Orthorhombic Rb2Mg2BiAs from first principles

This crystal was built from RbMgSb (P4/nmm; itself a constructed crystal) by replacing Sb by As, then replacing 50% of the As by Bi in an ordered pattern.

The geometry is from HSE06 (VASP, 450 eV cutoff) under symmetry constraints. Values from r2SCAN (VASP) and the machine-learned potential PET-OMat-S follow a separate relaxation.

Computing times, on virtual CPUs of a shared Intel Xeon server
Method | k-points | One run
HSE06 (VASP) | 3×3×3 | 6.6 min on 16 CPUs
r2SCAN (VASP) | 4×4×4 | 4 min on 2 CPUs
r2SCAN+D4 (VASP) | 4×4×4 | 6.3 min on 2 CPUs
SCAN+rVV10 (VASP) | 4×4×4 | 5 min on 2 CPUs
CAM-B3LYP (VASP) | 2×2×2 | 2.3 min on 8 CPUs
PET-OMat-S | n/a | under 1 s on 1 CPU
One run is the wall time to compute the 12-atom cell from scratch, at fixed geometry with those k-points, plus any analysis of its bands, orbitals and charges, which differs between methods. Semilocal runs correct the energies, forces and stresses of HSE06 (VASP) for a coarse k-mesh, and a single run's time leaves them out.

Spin-orbit coupling is left out of the properties listed below, though the crystal holds Bi. The HSE06 k-mesh is coarse, which can put its gap about 0.05 eV off.

data_Rb2Mg2BiAs
_symmetry_space_group_name_H-M 'Imma'
_symmetry_Int_Tables_number 74
_cell_length_a 6.763
_cell_length_b 6.821
_cell_length_c 17.054
_cell_angle_alpha 90
_cell_angle_beta 90
_cell_angle_gamma 90
loop_
_atom_site_label
_atom_site_fract_x
_atom_site_fract_y
_atom_site_fract_z
Mg1 0.25 0.016 0.75
Rb1 0 0.25 0.4252
Rb2 0 0.75 0.0763
As1 0 0.25 0.666
Bi1 0 0.25 0.1517

At 0 K, PET-OMat-S finds no imaginary vibration in a supercell of 48 atoms. Its HSE06 energy of mixing from RbMgAs and RbMgBi in the P4/nmm structure is +17 meV/atom.

Property | Method and value
Band gap (eV) | HSE06 gives 1.20, r2SCAN gives 1.13
Formation energy (eV/atom) | HSE06 gives −0.651, r2SCAN gives −0.710, PET-OMat-S gives −0.534
Volume per atom (Å³) | HSE06 gives 32.78, r2SCAN gives 32.59, PET-OMat-S gives 33.79
Bulk modulus (GPa) | PET-OMat-S gives 17

In HSE06 the conduction edge is mainly Bi s, As s and Rb s. CAM-B3LYP typically makes a semiconductor's gap 2.5 eV too wide. The hybrid CAM-B3LYP in the program VASP disagrees on the band gap, giving 3.56 eV. Local-orbital optB88-vdW in the program SIESTA disagrees on the band gap, giving 0.61 eV.